Relaxed surfaces of Ag2CdSnSe2S2 (Pm)

Miller indices refer to the conventional cell with roughly a = 6.7 Å, b = 3.9 Å, c = 7.0 Å, beta = 90.3°. A slab's termination, or an adsorbate's site, needn't be the most stable one. Unless it was free, the lattice is the bulk crystal's, which may come from another functional.

A (11-1) slab (8 Ag, 4 Cd, 8 S, 8 Se and 4 Sn atoms), relaxed in r2SCAN+rVV10 with the first 16 atoms held:
32
Lattice="7.7689 0 0 -2.1524 7.7184 0 0 0 24.9944" pbc="T T F"
Se 3.682 5.809 10.318
S -0.251 5.886 10.251
Sn 5.592 7.542 10.73
Cd 1.671 7.652 10.655
Se 1.721 1.843 10.904
S 5.767 1.714 11.066
Ag -0.286 3.678 11.249
Ag 4.404 3.823 11.693
S 5.581 7.295 13.302
Se 1.746 7.217 13.369
Cd 1.887 1.342 13.706
Sn 5.808 1.232 13.78
Se -0.215 3.252 13.955
S 3.831 3.123 14.117
Ag 5.547 5.087 14.3
Ag 2.468 5.232 14.743
Se 5.956 4.717 6.689
S 1.985 4.346 7.154
Cd 3.833 6.075 7.65
Se 3.706 0.264 7.72
Sn 0.196 5.834 7.753
Ag 6.532 2.61 7.95
Ag 1.724 2.107 8.083
S 7.527 0.447 8.247
S 5.901 0.945 16.317
Cd -0.187 3.02 16.617
Sn 3.532 3.02 16.656
Ag 4.704 6.491 16.676
Ag 1.751 7.029 16.714
Se 1.951 1.029 16.775
S 1.728 4.62 17.246
Se 5.467 4.337 17.702

A (110) slab (8 Ag, 4 Cd, 8 S, 8 Se and 4 Sn atoms), relaxed in r2SCAN+rVV10 with the first 11 atoms held:
32
Lattice="7.0117 0 0 0.2395 7.7652 0 0 0 26.8213" pbc="T T F"
Ag 3.096 1.334 11.023
Sn 6.824 0.03 11.775
Cd 7.077 3.945 11.756
Se 1.74 5.997 12.811
S 1.429 1.959 12.901
Ag 3.064 0.191 13.92
S 5.483 0.082 13.983
Se 5.503 3.919 14.01
Ag 3.096 3.271 14.383
Sn 6.824 1.967 15.135
Cd 7.077 5.883 15.116
Se 5.899 7.63 6.936
S 5.929 3.986 7.062
Cd 6.813 1.898 8.229
Ag 3.928 4.077 8.32
Sn 6.978 5.793 8.406
Ag 3.898 7.683 8.491
Se 1.683 3.957 9.321
S 1.397 0.034 9.394
Se 5.498 1.975 10.593
Ag 3.256 5.827 10.641
S 5.723 5.909 10.59
Se 1.515 0.14 16.079
S 1.426 3.847 16.133
S 5.499 1.994 17.314
Se 5.527 5.849 17.461
Ag 3.059 2.05 17.556
Ag 3.209 5.64 18.244
Sn 0.146 3.951 18.345
Cd 0.024 0.021 18.502
Se 1.336 2.066 19.611
S 1.304 5.72 19.645

A (011) slab (8 Ag, 4 Cd, 8 S, 8 Se and 4 Sn atoms), relaxed in r2SCAN+rVV10 with the first 12 atoms held:
32
Lattice="6.7316 0 0 -0.2495 8.009 0 0 0 27.76" pbc="T T F"
S 5.538 0.275 11.987
Se 4.25 4.741 12.243
Ag 0.787 1.768 12.814
Sn 6.454 5.966 12.921
Se 1.737 7.506 13.773
S 0.827 3.887 13.987
Ag 5.083 0.781 14.484
Cd 3.046 5.142 14.681
S 5.289 6.406 15.381
Se 4.25 2.862 15.636
Ag 0.538 7.898 16.207
Sn 6.454 4.088 16.314
S 1.307 0.23 6.582
Cd 3.284 0.953 7.81
S 5.241 2.446 8.391
Sn 6.714 0.482 8.529
Se 4.564 6.771 8.536
Ag 5.938 4.626 9.258
Se 1.883 1.122 10.222
Ag 1.592 3.51 10.64
S 0.923 5.755 10.677
Ag 4.979 2.559 11.029
Cd 3.254 6.982 11.08
Se 1.744 5.7 17.144
S 0.908 2.02 17.344
Ag 4.732 7.46 17.504
Cd 3.318 2.651 18.148
S 5.251 4.459 18.702
Sn 6.421 2.448 19.504
Ag 1.951 4.759 19.457
Se 4.531 0.732 19.617
Se 1.469 2.957 21.14

A (11-1) slab (6 Ag, 3 Cd, 6 S, 6 Se and 3 Sn atoms), relaxed in r2SCAN+rVV10 with the first 15 atoms held:
24
Lattice="7.7689 0 0 -2.1524 7.7184 0 0 0 21.9435" pbc="T T F"
Se 5.977 4.763 5.4
S 1.998 4.363 5.869
Cd 3.845 6.078 6.402
Se 3.706 0.287 6.504
Sn 0.218 5.842 6.505
Ag 6.573 2.63 6.584
Ag 1.72 2.117 6.788
S 7.507 0.467 7
S -0.251 5.886 9.001
Se 3.682 5.809 9.068
Cd 1.671 7.652 9.405
Sn 5.592 7.542 9.48
Se 1.721 1.843 9.654
S 5.767 1.714 9.816
Ag -0.286 3.678 9.999
Ag 3.874 3.574 10.228
S 5.719 7.166 11.986
Ag 3.719 5.548 12.237
Cd 1.728 1.525 12.326
Sn 5.404 1.623 12.282
Ag -1.121 5.003 12.396
Se 1.758 7.294 12.43
S 3.614 3.185 12.912
Se -0.406 2.83 13.397

A (11-1) slab (6 Ag, 3 Cd, 6 S, 6 Se and 3 Sn atoms), relaxed in HSE06+D4 with the first 15 atoms held:
24
Lattice="7.7689 0 0 -2.1524 7.7184 0 0 0 21.9435" pbc="T T F"
Se 5.977 4.763 5.4
S 1.998 4.363 5.869
Cd 3.845 6.078 6.402
Se 3.706 0.287 6.504
Sn 0.218 5.842 6.505
Ag 6.573 2.63 6.584
Ag 1.72 2.117 6.788
S 7.507 0.467 7
S -0.251 5.886 9.001
Se 3.682 5.809 9.068
Cd 1.671 7.652 9.405
Sn 5.592 7.542 9.48
Se 1.721 1.843 9.654
S 5.767 1.714 9.816
Ag -0.286 3.678 9.999
Ag 3.83 3.545 10.14
S 5.711 7.195 11.958
Ag 3.668 5.59 12.173
Cd 1.708 1.559 12.309
Sn 5.383 1.672 12.251
Ag -1.082 5.067 12.431
Se 1.744 7.359 12.403
S 3.597 3.226 12.85
Se -0.434 2.844 13.37
